Relaxed crystal structures

SrGa2S4 (Cccm), relaxed in r2SCAN:
{"group": "Cccm", "cell": {"a": 6.027, "b": 10.51, "c": 10.557}, "sites": [["Sr", "4a", 0, 0, 0.25], ["Ga", "8l", 0.0012, 0.2629, 0], ["S", "8k", 0.25, 0.25, 0.1637], ["S", "8l", 0.2317, 0.9132, 0]]}

AgCd2GaS4 (Pmn21), relaxed in r2SCAN:
{"group": "Pmn2_1", "cell": {"a": 8.177, "b": 6.923, "c": 6.629}, "sites": [["Ag", "2a", 0, 0.1598, 0], ["Cd", "4b", 0.247, 0.3236, 0.4958], ["Ga", "2a", 0, 0.8223, 0.4995], ["S", "2a", 0, 0.1336, 0.6143], ["S", "2a", 0, 0.8198, 0.1552], ["S", "4b", 0.2325, 0.6744, 0.6125]]}
